Relaxed point defects in AgSbS (Pnma)

Each is one defect in a periodic cell, named by the atoms that it adds and removes. Nearby atoms may have rearranged, and its site needn't be the most stable one. Unless it was free, the lattice is the bulk crystal's, which may come from another functional.

One Ag vacancy (Ag15S16Sb16, charge -1), loosely relaxed in r2SCAN+rVV10:
47
Lattice="0 8.4018 -6.1467 0 -8.4018 -6.1467 -12.3576 0 0" pbc="T T T"
Sb -6.076 1.051 -11.285
S -1.984 1.043 -11.061
S -8.37 1.046 -10.505
Sb -11.979 1.046 -10.347
Ag -3.972 1.064 -9.48
Ag -3.999 -3.152 -9.449
Ag -8.369 -1.003 -9.045
Ag -8.371 3.08 -9.03
Sb -0.119 -0.976 -8.317
Sb -0.116 3.071 -8.32
Sb -0.144 -5.253 -8.225
S -4.1 -5.248 -7.999
S -4.089 -1.037 -8.026
S -4.088 3.16 -8.025
S -10.247 -1.052 -7.331
S -10.249 3.18 -7.325
S -10.305 -5.357 -7.247
Sb -6.383 -5.265 -7.127
Sb -6.365 -1.057 -7.141
Sb -6.361 3.156 -7.135
Ag -2.17 -5.286 -6.363
Ag -2.127 -1.054 -6.42
Ag -2.124 3.143 -6.421
Ag -2.169 7.367 -6.364
Ag -10.192 -3.201 -5.957
Ag -10.191 5.34 -5.951
Ag -10.18 1.063 -5.911
Sb -6.03 -3.158 -5.169
Sb -6.022 1.049 -5.17
Sb -6.027 5.258 -5.167
S -2.09 -3.148 -4.966
S -2.093 1.046 -4.966
S -2.087 5.236 -4.964
S -8.293 -3.151 -4.261
S -8.291 5.23 -4.264
S -8.275 1.036 -4.245
Sb -12.183 -3.145 -4.053
Sb -12.197 1.048 -4.033
Sb -12.18 5.244 -4.048
Ag -4.002 -3.127 -3.305
Ag -3.997 1.061 -3.298
Ag -8.47 -1.078 -2.79
Ag -8.468 3.139 -2.799
Sb -0.146 -1.058 -2.084
S -4.1 -1.038 -1.852
S -10.312 -0.916 -1.101
Sb -6.382 -1.033 -0.979

One Sb vacancy (Ag16S16Sb15, charge +1), loosely relaxed in r2SCAN+rVV10:
47
Lattice="0 8.4018 -6.1467 0 -8.4018 -6.1467 -12.3576 0 0" pbc="T T T"
Sb -5.894 1.062 -11.369
S -8.169 1.065 -10.473
S -1.025 0.961 -10.177
Ag -3.599 1.036 -9.724
Ag -3.965 -3.232 -9.44
Ag -8.43 -1.086 -9.088
Ag -8.426 3.205 -9.076
Sb -0.423 -0.944 -8.335
Sb -0.374 3.026 -8.309
Sb -0.286 -5.306 -8.157
S -4.138 -1.027 -8.139
S -4.12 3.116 -8.15
S -3.901 -5.306 -7.915
S -10.468 -0.901 -7.564
S -10.447 3.092 -7.499
S -10.349 -5.145 -7.335
Sb -6.23 -5.226 -7.158
Sb -6.388 -1.028 -7.194
Sb -6.367 3.131 -7.199
Ag -9.595 -7.334 -6.391
Ag -2.353 -1.17 -6.321
Ag -2.333 3.216 -6.325
Ag -10.297 -2.936 -6.032
Ag -10.25 1.074 -5.957
Ag -2.243 -5.846 -5.947
Ag -10.265 5.139 -5.946
Ag -2.238 7.973 -5.905
Sb -6.051 -3.087 -5.18
Sb -6.052 1.055 -5.197
Sb -6.021 5.201 -5.192
S -2.155 -3.332 -5.05
S -2.135 5.39 -5.088
S -2.126 1.027 -5.014
S -8.357 -3.085 -4.37
S -8.325 1.048 -4.307
S -8.308 5.183 -4.338
Sb -12.305 -3.191 -4.024
Sb -12.249 1.026 -4.024
Sb -12.314 5.258 -4.011
Ag -3.993 -3.058 -3.267
Ag -4.019 1.045 -3.315
Ag -8.355 -1.032 -2.808
Ag -8.374 3.104 -2.787
Sb -0.268 -1.045 -2.003
S -3.867 -0.983 -1.737
S -10.324 -1.135 -1.196
Sb -6.214 -1.062 -1.016

One Sb vacancy (Ag16S16Sb15, charge -1), relaxed in r2SCAN+rVV10:
47
Lattice="0 8.4018 -6.1467 0 -8.4018 -6.1467 -12.3576 0 0" pbc="T T T"
Sb -5.975 1.068 -11.289
S -1.805 1.24 -10.922
S -8.223 0.989 -10.368
Sb -11.923 1.833 -9.839
Ag -4.006 -3.129 -9.487
Ag -3.853 1.084 -9.477
Ag -8.385 -1.204 -9.027
Ag -8.487 3.121 -8.93
Sb -0.156 -5.182 -8.292
Sb -0.001 -0.737 -8.337
S -4.092 -5.239 -8.034
S -4.045 -1.025 -8.028
S -4.045 3.174 -7.962
S -10.627 2.919 -7.649
S -10.275 -5.221 -7.342
S -10.19 -1.087 -7.284
Sb -6.325 -1.091 -7.155
Sb -6.351 3.157 -7.15
Sb -6.343 -5.226 -7.093
Ag -1.991 -1.072 -6.524
Ag -2.177 -5.264 -6.366
Ag -2.047 7.632 -6.261
Ag -10.34 4.968 -6.246
Ag -10.164 1.151 -5.987
Ag -2.654 3.205 -5.876
Ag -10.198 -7.279 -5.828
Ag -10.352 -3.122 -5.787
Sb -6.061 1.03 -5.19
Sb -6.094 5.238 -5.164
Sb -6.017 -3.134 -5.107
S -2.139 -3.094 -5.011
S -2.076 0.982 -4.958
S -2.047 5.421 -4.95
S -8.424 5.17 -4.427
S -8.308 -3.167 -4.255
S -8.308 1.014 -4.25
Sb -12.124 5.416 -4.073
Sb -12.317 -3.502 -3.968
Sb -12.167 1.009 -4.039
Ag -4.022 1.039 -3.327
Ag -3.941 -3.094 -3.25
Ag -8.431 -1.092 -2.758
Ag -8.363 3.155 -2.849
Sb -0.192 -1.179 -2.117
S -4.015 -1.006 -1.776
S -10.345 -1.035 -1.077
Sb -6.315 -1.02 -0.956

One Sb vacancy (Ag16S16Sb15, charge -3), loosely relaxed in r2SCAN+rVV10:
47
Lattice="0 8.4018 -6.1467 0 -8.4018 -6.1467 -12.3576 0 0" pbc="T T T"
Sb -5.999 1.043 -11.191
S -2.033 1.055 -10.877
S -8.364 1.039 -10.509
Ag -3.94 -3.104 -9.492
Ag -3.913 1.074 -9.3
Ag -8.477 -1.01 -8.957
Ag -8.486 3.077 -8.971
Sb -0.039 2.604 -8.693
Sb -0.081 -0.565 -8.593
Sb -0.276 -5.169 -8.237
S -4.069 -5.238 -8.019
S -4.063 -1.088 -7.939
S -4.063 3.202 -7.91
S -10.348 -5.104 -7.33
S -10.341 -1.048 -7.304
S -10.34 3.124 -7.312
Sb -6.376 -1.066 -7.156
Sb -6.388 3.157 -7.153
Sb -6.308 -5.282 -7.068
Ag -1.784 3.123 -6.682
Ag -1.847 -1.069 -6.614
Ag -9.755 -7.328 -6.446
Ag -2.186 -5.417 -6.239
Ag -2.176 7.51 -6.223
Ag -10.205 1.043 -5.879
Ag -10.367 -3.033 -5.766
Ag -10.355 5.123 -5.805
Sb -6.03 1.05 -5.192
Sb -6.046 5.22 -5.154
Sb -6.044 -3.12 -5.14
S -2.1 5.166 -5.067
S -2.117 -3.095 -5.028
S -2.056 1.048 -5.001
S -8.319 -3.18 -4.255
S -8.32 5.264 -4.26
S -8.269 1.039 -4.215
Sb -12.216 1.073 -3.966
Sb -12.294 5.402 -3.955
Sb -12.303 -3.256 -3.913
Ag -3.955 -3.182 -3.313
Ag -3.954 1.059 -3.343
Ag -8.393 -1.091 -2.772
Ag -8.369 3.171 -2.777
Sb -0.278 -1.064 -2.079
S -4.071 -1.038 -1.862
S -10.354 -1.162 -1.164
Sb -6.318 -1.025 -0.93

One Sb vacancy (Ag16S16Sb15, charge -2, atomic moments summing to 0.6 μB), relaxed in r2SCAN+rVV10:
47
Lattice="0 8.4018 -6.1467 0 -8.4018 -6.1467 -12.3576 0 0" pbc="T T T"
Sb -6.01 1.044 -11.227
S -1.89 1.064 -10.812
S -8.355 1.046 -10.51
Ag -3.94 -3.141 -9.492
Ag -3.9 1.06 -9.383
Ag -8.457 -1.022 -8.993
Ag -8.482 3.1 -8.986
Sb -0.124 -0.528 -8.514
Sb -0.138 2.597 -8.548
Sb -0.251 -5.15 -8.237
S -4.042 -5.242 -7.996
S -4.087 -1.081 -7.983
S -4.092 3.192 -7.981
S -10.328 -5.11 -7.337
S -10.337 -1.018 -7.337
S -10.369 3.116 -7.337
Sb -6.379 -1.06 -7.151
Sb -6.383 3.146 -7.153
Sb -6.299 -5.274 -7.079
Ag -1.944 -1.049 -6.555
Ag -1.94 3.109 -6.56
Ag -9.756 -7.334 -6.447
Ag -2.162 -5.456 -6.22
Ag -2.154 7.563 -6.198
Ag -10.21 1.053 -5.882
Ag -10.335 -3.018 -5.821
Ag -10.323 5.123 -5.839
Sb -6.032 1.048 -5.186
Sb -6.037 5.216 -5.163
Sb -6.048 -3.121 -5.146
S -2.086 5.216 -5.063
S -2.105 -3.128 -5.038
S -2.087 1.039 -4.965
S -8.324 -3.163 -4.262
S -8.31 5.25 -4.274
S -8.277 1.041 -4.227
Sb -12.28 -3.328 -3.965
Sb -12.225 1.053 -3.972
Sb -12.267 5.439 -3.983
Ag -3.956 -3.135 -3.326
Ag -3.989 1.061 -3.31
Ag -8.379 -1.077 -2.774
Ag -8.354 3.161 -2.783
Sb -0.259 -1.137 -2.081
S -4.038 -1.036 -1.839
S -10.34 -1.165 -1.171
Sb -6.303 -1.035 -0.943

One S vacancy (Ag16S15Sb16, charge -2), loosely relaxed in r2SCAN+rVV10:
47
Lattice="0 8.4018 -6.1467 0 -8.4018 -6.1467 -12.3576 0 0" pbc="T T T"
Sb -6.574 1.101 -11.07
S -2.194 0.979 -10.984
Sb -12.18 1.092 -10.254
Ag -4.001 -2.933 -9.538
Ag -8.427 2.51 -9.462
Ag -8.42 -0.394 -9.42
Ag -4.235 0.973 -9.419
Sb -0.113 -1.036 -8.327
Sb -0.055 3.116 -8.189
Sb -0.083 -5.315 -8.141
S -3.891 -5.068 -8.106
S -4.146 3.161 -8.005
S -4.191 -1.042 -7.885
S -10.142 -1.045 -7.558
S -10.05 3.074 -7.492
Sb -6.201 -5.36 -7.252
S -10.157 -5.357 -7.229
Sb -6.484 3.143 -7.216
Sb -6.505 -1.107 -7.048
Ag -2.115 -1.118 -6.406
Ag -2.231 3.094 -6.358
Ag -2.233 7.315 -6.389
Ag -2.181 -5.314 -6.245
Ag -10.046 -3.076 -6.005
Ag -10.162 0.95 -5.991
Ag -10.038 5.127 -5.985
Ag -9.51 -7.399 -5.546
Sb -6.022 5.285 -5.255
Sb -6.013 -3.296 -5.183
Sb -6.142 1.072 -5.175
S -2.016 5.229 -4.957
S -2.09 0.983 -4.925
S -2.048 -3.155 -4.846
S -8.284 -3.362 -4.216
S -8.374 1.073 -4.169
S -8.241 5.456 -4.225
Sb -12.158 1.066 -4.064
Sb -12.112 -3.143 -3.998
Sb -12.102 5.157 -4.044
Ag -4.075 1.181 -3.33
Ag -4.04 -3.046 -3.2
Ag -8.493 -1.18 -2.926
Ag -8.347 3.37 -2.824
Sb -0.132 -1.011 -2.051
S -4.219 -0.903 -1.815
S -10.256 -1.001 -1.057
Sb -6.513 -0.936 -0.916

One S vacancy (Ag16S15Sb16, charge -1, atomic moments summing to 0.5 μB), loosely relaxed in r2SCAN+rVV10:
47
Lattice="0 8.4018 -6.1467 0 -8.4018 -6.1467 -12.3576 0 0" pbc="T T T"
S -2.062 1.032 -11.058
Sb -6.474 1.057 -11.073
Sb -12.159 1.074 -10.145
Ag -8.385 2.488 -9.571
Ag -8.374 -0.403 -9.535
Ag -4.139 1.048 -9.528
Ag -4.061 -3.134 -9.382
Sb -0.057 -1.085 -8.251
Sb -0.111 -5.286 -8.17
Sb -0.041 3.176 -8.174
S -4.091 -5.267 -7.971
S -4.143 -1.029 -7.965
S -4.127 3.146 -7.982
S -10.056 -0.978 -7.569
S -10.014 3.064 -7.564
S -10.219 -5.27 -7.204
Sb -6.465 -1.04 -7.167
Sb -6.46 3.143 -7.203
Sb -6.387 -5.324 -7.107
Ag -2.147 -1.07 -6.402
Ag -2.178 3.154 -6.358
Ag -2.225 7.322 -6.355
Ag -2.203 -5.237 -6.307
Ag -10.058 -2.965 -5.971
Ag -10.157 1.033 -5.961
Ag -10.055 5.072 -5.996
Ag -9.729 -7.356 -5.598
Sb -6.035 -3.176 -5.195
Sb -6.102 1.069 -5.214
Sb -6.032 5.24 -5.197
S -2.086 -3.131 -4.855
S -2.079 1.027 -4.916
S -2.088 5.244 -4.867
S -8.282 -3.328 -4.214
S -8.328 1.043 -4.193
S -8.277 5.409 -4.221
Sb -12.153 1.058 -4.051
Sb -12.136 5.174 -4.063
Sb -12.142 -3.118 -4.027
Ag -4.072 1.065 -3.34
Ag -4.06 -3.104 -3.214
Ag -8.404 -1.162 -2.881
Ag -8.386 3.253 -2.863
Sb -0.129 -1.02 -2.043
S -4.174 -0.982 -1.799
S -10.245 -1.031 -1.075
Sb -6.456 -0.988 -0.9

One interstitial Ag atom (Ag17S16Sb16, charge +1), loosely relaxed in r2SCAN+rVV10:
49
Lattice="0 8.4018 -6.1467 0 -8.4018 -6.1467 -12.3576 0 0" pbc="T T T"
Sb -6.073 1.044 -11.331
S -2.118 1.064 -11.086
S -8.302 1.055 -10.375
Sb -12.192 1.044 -10.198
Ag -3.998 -3.202 -9.503
Ag -4.022 0.822 -9.333
Ag -8.388 -1.085 -9.024
Ag -8.405 3.145 -8.962
Sb -0.077 -5.262 -8.318
Sb -0.187 3.141 -8.255
Sb -0.178 -1.062 -8.247
S -4.131 -5.237 -8.012
S -4.099 -1.191 -7.961
S -4.061 3.163 -8.009
S -10.271 -1.059 -7.357
S -10.215 -5.246 -7.34
S -10.299 3.159 -7.328
Sb -6.432 -5.251 -7.178
Sb -6.357 3.149 -7.154
Sb -6.387 -1.046 -7.135
Ag -2.086 -5.296 -6.548
Ag -2.163 -1.062 -6.347
Ag -2.145 3.128 -6.347
Ag -2.163 7.331 -6.343
Ag -10.162 1.046 -5.963
Ag -10.166 5.279 -5.96
Ag -10.174 -7.34 -5.914
Ag -10.188 -3.139 -5.923
Sb -6.081 -3.141 -5.184
Sb -6.001 1.058 -5.198
Sb -6.005 5.241 -5.2
S -2.119 -3.204 -4.956
S -2.067 5.237 -4.955
S -2.068 1.03 -4.95
Ag -4.106 -5.231 -4.592
S -8.266 1.024 -4.31
S -8.269 5.247 -4.309
S -8.314 -3.172 -4.237
Sb -12.197 -3.157 -4.052
Sb -12.15 1.01 -4.076
Sb -12.152 5.281 -4.073
Ag -3.998 1.131 -3.351
Ag -3.998 -2.879 -3.197
Ag -8.385 -1.048 -2.87
Ag -8.406 3.131 -2.948
Sb -0.178 -1.044 -2.098
S -4.097 -0.887 -1.806
S -10.272 -1.026 -1.207
Sb -6.384 -1.06 -0.984

One interstitial Ag atom (Ag17S16Sb16, charge -1), relaxed in r2SCAN+rVV10:
49
Lattice="0 8.4018 -6.1467 0 -8.4018 -6.1467 -12.3576 0 0" pbc="T T T"
Sb -6.053 1.054 -11.281
S -2.151 1.041 -10.894
S -8.352 1.102 -10.474
Sb -12.162 1.021 -10.114
Ag -3.95 -3.206 -9.458
Ag -4.092 0.998 -9.328
Ag -8.397 -0.966 -9.025
Ag -8.401 3.145 -8.966
Sb -0.282 -5.233 -8.445
Sb -0.12 3.141 -8.178
Sb -0.291 -1.143 -8.146
S -4.009 -5.252 -7.969
S -4.103 -1.133 -7.992
S -4.119 3.162 -8
S -10.212 -5.233 -7.752
S -10.308 -0.996 -7.404
S -10.224 3.162 -7.238
Sb -6.294 -5.251 -7.118
Sb -6.373 -1.066 -7.13
Sb -6.376 3.152 -7.105
Ag -2.171 3.141 -6.39
Ag -2.201 -5.253 -6.2
Ag -2.261 -1.148 -6.242
Ag -2.26 7.453 -6.242
Ag -10.143 -7.375 -6.14
Ag -10.133 -3.114 -6.121
Ag -10.135 1.025 -5.9
Ag -10.124 5.305 -5.911
Ag -11.824 -5.248 -5.69
Sb -6.025 -3.147 -5.15
Sb -5.958 1.035 -5.194
Sb -5.971 5.276 -5.187
S -2.116 1.035 -4.994
S -2.11 5.259 -5.009
S -2.14 -3.143 -4.757
S -8.322 -3.233 -4.341
S -8.206 0.964 -4.281
S -8.218 5.313 -4.266
Sb -12.2 0.976 -4.093
Sb -12.195 5.352 -4.108
Sb -12.16 -3.125 -3.954
Ag -3.954 1.089 -3.293
Ag -4.068 -3.092 -3.186
Ag -8.126 3.138 -3.013
Ag -8.386 -1.158 -2.907
Sb -0.273 -0.938 -1.991
S -4.117 -0.968 -1.829
S -10.282 -1.088 -1.276
Sb -6.391 -1.03 -0.972

One interstitial Ag atom (Ag17S16Sb16, charge -3), loosely relaxed in r2SCAN+rVV10:
49
Lattice="0 8.4018 -6.1467 0 -8.4018 -6.1467 -12.3576 0 0" pbc="T T T"
Sb -6.041 0.725 -11.698
S -2.113 1.181 -10.885
S -8.16 1.057 -10.421
Sb -12.122 1.05 -10.184
Ag -4.267 -3.366 -9.522
Ag -4.304 0.792 -9.499
Ag -8.177 3.18 -9.06
Ag -8.409 -0.998 -9.032
Sb -0.057 3.215 -8.31
Sb -0.211 -5.21 -8.193
Sb -0.202 -1.042 -8.247
S -4.097 -5.411 -8.105
S -4.097 -1.211 -8.043
S -4.13 2.917 -7.842
S -10.26 -5.252 -7.389
S -10.152 3.248 -7.396
S -10.307 -0.913 -7.322
Sb -6.324 -5.134 -7.057
Sb -6.373 -1.214 -7.141
Sb -6.416 3.386 -6.982
Ag -2.062 3.295 -6.466
Ag -2.37 -5.23 -6.32
Ag -2.251 -1.042 -6.329
Ag -10.093 -3.086 -6.077
Ag -10.142 5.354 -5.955
Ag -2.26 7.428 -5.977
Ag -10.071 -7.3 -5.893
Ag -10.211 1.223 -5.919
Sb -6.054 1.064 -5.348
Sb -6.206 5.588 -5.15
S -2.02 1.131 -5.045
S -1.995 -3.149 -4.914
S -2.161 5.206 -4.823
Ag -4.91 -5.247 -4.554
Sb -5.733 -2.642 -4.648
S -8.175 -3.222 -4.441
S -8.29 1.027 -4.334
Sb -12.192 5.247 -4.065
S -8.427 5.191 -4.122
Sb -12.047 -3.029 -4.034
Sb -12.197 1.069 -3.977
Ag -4.056 0.943 -3.503
Ag -8.719 -1.149 -3.115
Ag -3.372 -3.357 -2.767
Ag -8.231 3.012 -2.802
Sb -6.163 -1.709 -1.984
Sb -0.286 -1.04 -2.003
S -3.745 -0.994 -1.884
S -10.297 -0.953 -1.228

One interstitial Ag atom (Ag17S16Sb16, charge -2, atomic moments summing to 0.5 μB), relaxed in r2SCAN+rVV10:
49
Lattice="0 8.4018 -6.1467 0 -8.4018 -6.1467 -12.3576 0 0" pbc="T T T"
Sb -5.955 0.974 -11.567
S -2.067 1.055 -11.072
S -8.151 1.071 -10.438
Sb -12.15 1.027 -10.207
Ag -3.867 -3.159 -9.52
Ag -4.123 1.139 -9.528
Ag -8.073 -1.005 -8.999
Ag -8.161 3.195 -9.024
Sb -0.117 -5.297 -8.273
Sb -0.127 -1.079 -8.267
Sb -0.064 3.175 -8.301
S -4.073 -1.036 -8.177
S -3.981 -5.264 -8.143
S -3.941 3.119 -7.928
S -10.146 -5.419 -7.525
S -10.166 -1.01 -7.502
S -10.176 3.075 -7.376
Sb -6.228 -1.531 -7.067
Sb -6.256 3.025 -7.058
Sb -6.156 -4.961 -7.012
Ag -2.241 -1.201 -6.468
Ag -2.173 -5.282 -6.406
Ag -10.046 -3.233 -6.367
Ag -2.005 2.998 -6.328
Ag -2.243 7.341 -6.303
Ag -10.044 5.164 -5.966
Ag -10.084 -7.337 -5.861
Ag -10.206 0.965 -5.929
Sb -5.973 0.756 -5.299
Sb -5.96 5.257 -5.244
S -2.109 0.895 -4.979
S -1.96 5.173 -5.023
S -2.091 -3.217 -4.916
S -8.221 1.222 -4.4
S -8.195 5.24 -4.266
Ag -5.52 -4.874 -4.217
Sb -12.08 -3.152 -4.185
S -8.784 -3.1 -4.189
Sb -12.211 0.969 -4.051
Sb -12.078 5.219 -4.069
Sb -6.397 -2.286 -3.953
Ag -4.072 1.029 -3.369
Ag -9.149 -0.743 -3.26
Ag -3.693 -3.012 -3.033
Ag -8.01 3.151 -2.773
Sb -0.248 -1.155 -2.131
S -4.185 -0.929 -1.742
Sb -6.619 -1.265 -1.186
S -10.381 -1.057 -1.106

One interstitial Sb atom (Ag16S16Sb17, charge +1), loosely relaxed in r2SCAN+rVV10:
49
Lattice="0 8.4018 -6.1467 0 -8.4018 -6.1467 -12.3576 0 0" pbc="T T T"
Sb -5.626 1.063 -11.386
S -2.118 1.047 -11.031
Sb -8.344 1.018 -10.81
Sb -12.178 1.047 -10.201
Ag -3.884 -3.112 -9.479
Ag -3.844 1.06 -9.178
Ag -8.497 -1.299 -9.099
Ag -8.491 3.372 -9.126
S -8.447 1.047 -8.395
Sb -0.194 -5.284 -8.329
Sb -0.227 3.151 -8.255
Sb -0.224 -1.063 -8.247
S -4.002 -5.233 -8.145
S -4.104 -1.099 -8.005
S -4.092 3.217 -7.998
S -10.264 -5.194 -7.482
S -10.376 -1.248 -7.266
S -10.373 3.368 -7.283
Sb -6.224 -5.285 -7.162
Sb -6.356 -1.186 -7.099
Sb -6.351 3.28 -7.113
Ag -2.185 -5.351 -6.415
Ag -2.182 7.443 -6.417
Ag -10.568 -7.329 -6.261
Ag -2.209 -1.06 -6.347
Ag -2.194 3.149 -6.339
Ag -10.174 1.073 -6.117
Ag -10.227 -3.307 -5.833
Ag -10.223 5.431 -5.844
Sb -6.049 1.054 -5.27
Sb -5.918 -3.223 -5.149
S -2.086 -3.214 -5.062
Sb -5.922 5.318 -5.15
S -2.081 5.309 -5.062
S -2.084 1.043 -4.982
S -8.306 1.042 -4.365
S -8.236 -3.064 -4.335
S -8.239 5.152 -4.336
Sb -12.152 1.047 -4.154
Sb -12.234 5.277 -4.053
Sb -12.24 -3.18 -4.049
Ag -4.046 1.064 -3.393
Ag -3.887 -3.167 -3.329
Ag -8.257 3.056 -2.852
Ag -8.25 -0.969 -2.846
Sb -0.195 -1.022 -2.175
S -4.002 -1.046 -1.999
S -10.262 -1.074 -1.332
Sb -6.22 -1.008 -1.007

One interstitial Sb atom (Ag16S16Sb17, charge +3), loosely relaxed in r2SCAN+rVV10:
49
Lattice="0 8.4018 -6.1467 0 -8.4018 -6.1467 -12.3576 0 0" pbc="T T T"
Sb -6.249 0.918 -11.348
S -2.057 0.973 -11.008
S -8.405 1.002 -10.291
Sb -12.1 1.071 -10.108
Ag -4.123 0.09 -9.851
Ag -3.988 -3.314 -9.468
Ag -8.437 -1.206 -9.077
Ag -8.363 3.138 -8.953
Sb -0.136 -5.201 -8.381
Sb -0.125 -1.141 -8.3
Sb -0.036 3.144 -8.122
S -3.84 3.285 -8.092
S -4.143 -5.328 -7.9
S -4.157 -1.32 -7.879
S -10.295 -5.27 -7.357
S -10.258 -1.109 -7.343
Sb -6.222 3.081 -7.299
S -10.157 3.08 -7.229
Sb -6.46 -5.269 -7.094
Sb -6.475 -1.082 -7.133
Ag -2.192 -4.04 -7.002
Ag -2.099 -1.118 -6.42
Ag -2.266 7.231 -6.397
Ag -2.027 3.069 -6.257
Ag -10.218 -3.202 -5.956
Ag -10.026 5.288 -6.014
Ag -10.181 -7.324 -5.917
Ag -10.146 0.928 -5.883
Sb -5.949 1.034 -5.272
Sb -5.939 5.16 -5.276
Sb -6.194 -3.115 -5.139
S -2.072 0.918 -4.983
S -2.079 5.217 -4.944
S -2.116 -3.16 -4.661
Sb -3.604 -5.425 -4.501
S -8.189 1.094 -4.333
S -8.179 5.149 -4.335
S -8.418 -3.185 -4.211
Sb -12.096 5.268 -4.192
Sb -12.174 0.984 -4.047
Sb -12.09 -3.151 -3.936
Ag -3.98 1.168 -3.398
Ag -4.285 -2.775 -3.197
Ag -8.468 -0.987 -2.987
Ag -8.405 3.115 -2.864
Sb -0.16 -1.022 -2.02
S -4.186 -0.789 -1.784
S -10.234 -1.002 -1.201
Sb -6.486 -1.142 -1.034

One interstitial Sb atom (Ag16S16Sb17, charge -1), loosely relaxed in r2SCAN+rVV10:
49
Lattice="0 8.4018 -6.1467 0 -8.4018 -6.1467 -12.3576 0 0" pbc="T T T"
S -2.975 1.036 -11.318
Sb -5.843 1.041 -11.238
S -8.258 1.022 -10.625
Sb -11.556 1.118 -9.565
Ag -4.094 -3.074 -9.45
Ag -8.419 -0.844 -8.952
Ag -3.83 1.055 -8.986
Ag -8.453 2.893 -8.961
Sb -0.269 -5.107 -8.406
S -4.119 -5.189 -8.087
Sb -0.097 -1.08 -8.038
Sb -0.12 3.256 -7.989
S -4.067 -1.135 -7.847
S -4.071 3.243 -7.85
S -10.326 -5.163 -7.524
Sb -6.34 -5.34 -7.114
S -10.153 -1.144 -7.139
Sb -6.378 -1.034 -7.075
Sb -6.389 3.132 -7.084
S -10.154 3.295 -7.136
Ag -9.835 -7.322 -6.389
Ag -2.22 -5.16 -6.361
Ag -2.305 7.231 -6.359
Ag -2.136 -1.158 -6.218
Ag -2.185 3.235 -6.174
Ag -10.071 -3.31 -5.864
Ag -10.125 1.077 -5.908
Ag -10.026 5.46 -5.857
Sb -0.482 -7.369 -5.847
Sb -6.036 -3.206 -5.208
Sb -6.02 5.297 -5.213
Sb -5.972 1.055 -5.126
S -2.103 1.034 -4.969
S -2.084 -3.231 -4.815
S -2.086 5.325 -4.802
S -8.228 -3.313 -4.176
S -8.227 1.032 -4.224
S -8.203 5.371 -4.161
Sb -12.113 -3.338 -4.061
Sb -12.197 1.062 -4.067
Sb -12.104 5.499 -4.087
Ag -4.092 -3.235 -3.324
Ag -3.937 1.071 -3.247
Ag -8.341 -1.14 -2.915
Ag -8.329 3.187 -2.901
Sb -0.27 -1.147 -2.233
S -4.14 -1.105 -1.98
S -10.319 -1.094 -1.371
Sb -6.348 -0.976 -0.978

One interstitial Sb atom (Ag16S16Sb17, charge -3), loosely relaxed in r2SCAN+rVV10:
49
Lattice="0 8.4018 -6.1467 0 -8.4018 -6.1467 -12.3576 0 0" pbc="T T T"
Sb -5.88 0.841 -11.249
S -8.293 1.043 -10.632
Sb -11.806 1.42 -10.099
Sb -3.607 2.747 -10.119
Ag -4.183 -3.157 -9.492
Ag -8.656 3.069 -9.176
Ag -8.5 -0.935 -9.099
Sb -1.248 3.033 -8.543
Sb -0.178 -5.115 -8.39
Sb -12.331 -0.876 -8.437
Ag -3.334 1.016 -8.13
S -4.112 -5.224 -8.035
S -4.198 -1.24 -7.846
S -10.597 3.056 -7.646
S -10.319 -5.24 -7.388
Sb -6.537 -1.149 -7.152
S -10.216 -0.942 -7.235
Sb -6.635 3.057 -7.223
S -4.422 4.16 -7.11
Sb -6.317 -5.387 -7.003
Ag -1.919 -0.878 -6.608
Ag -2.282 7.191 -6.407
Ag -10.058 -7.507 -6.296
Ag -2.158 -5.371 -6.346
Ag -10.258 -3.119 -5.994
Ag -2.474 3.083 -5.993
Ag -10.003 4.733 -6.03
Ag -10.075 1.377 -5.95
S -0.916 -7.524 -5.84
S -1.962 -2.96 -5.297
Sb -6.137 1.01 -5.285
Sb -6.116 5.138 -5.267
Sb -6.054 -3.151 -5.144
S -2.083 0.948 -4.836
S -2.092 5.333 -4.767
S -8.35 -3.193 -4.333
S -8.316 1.063 -4.184
S -8.461 5.305 -4.204
Sb -12.063 5.366 -4.203
Sb -12.231 -3.287 -4.106
Sb -12.129 1.047 -4.048
Ag -3.804 -2.956 -3.353
Ag -4.159 1.17 -3.4
Ag -8.459 -1.113 -2.882
Ag -8.285 3.241 -2.773
Sb -0.209 -1.173 -2.234
S -4.123 -0.909 -1.931
S -10.345 -1.315 -1.241
Sb -6.42 -1.094 -1.045

One interstitial Sb atom (Ag16S16Sb17, charge +2, atomic moments summing to 0.5 μB), loosely relaxed in r2SCAN+rVV10:
49
Lattice="0 8.4018 -6.1467 0 -8.4018 -6.1467 -12.3576 0 0" pbc="T T T"
Sb -6.128 0.947 -11.365
S -1.951 0.769 -11.224
S -8.312 1.019 -10.336
Sb -12.09 1.023 -10.18
Ag -3.983 0.051 -9.935
Ag -4.055 -3.168 -9.491
Ag -8.413 -1.137 -9.039
Ag -8.412 3.115 -8.952
Sb -0.157 -5.206 -8.271
Sb -0.079 -1.102 -8.299
Sb -0.227 3.143 -8.295
S -4.15 -5.273 -8.054
S -4.129 -1.207 -7.868
S -4.04 3.226 -7.915
S -10.329 3.116 -7.369
S -10.283 -5.254 -7.319
S -10.231 -1.053 -7.302
Sb -6.403 -5.258 -7.104
Sb -6.449 -1.08 -7.109
Sb -6.391 3.092 -7.149
Ag -2.304 -4.198 -6.845
Ag -2.057 -0.973 -6.48
Ag -2.213 7.027 -6.537
Ag -2.069 3.106 -6.3
Ag -10.113 5.217 -6.018
Ag -10.114 -7.345 -5.937
Ag -10.15 -3.156 -5.945
Ag -10.2 1.066 -5.928
Sb -6.036 1.022 -5.188
Sb -6.05 5.213 -5.22
Sb -6.08 -3.144 -5.144
S -2.07 1.006 -4.947
S -2.077 5.18 -4.885
S -2.101 -2.889 -4.761
Sb -3.274 -5.484 -4.284
S -8.295 1.068 -4.293
S -8.291 5.189 -4.284
S -8.322 -3.221 -4.237
Sb -12.111 5.226 -4.119
Sb -12.111 -3.122 -4.022
Sb -12.178 1.063 -4.027
Ag -4.004 1.081 -3.385
Ag -4.18 -2.956 -3.113
Ag -8.457 -1.058 -2.985
Ag -8.396 3.118 -2.835
Sb -0.116 -1.039 -2.08
S -4.184 -0.88 -1.806
S -10.221 -1.037 -1.183
Sb -6.495 -1.115 -1.035
